Relaxed crystal structures

NaLaO2 (I41/amd), relaxed in PBEsol:
{"group": "I4_1/amd", "origin": 1, "cell": {"a": 4.768, "c": 11.372}, "sites": [["La", "4a", 0, 0, 0], ["Na", "4b", 0, 0, 0.5], ["O", "8e", 0, 0, 0.2148]]}

Na3AcO3 (Pm-3m), relaxed in r2SCAN:
{"group": "Pm-3m", "cell": {"a": 4.994}, "sites": [["Ac", "1a", 0, 0, 0], ["Na", "3c", 0, 0.5, 0.5], ["O", "3d", 0.5, 0, 0]]}
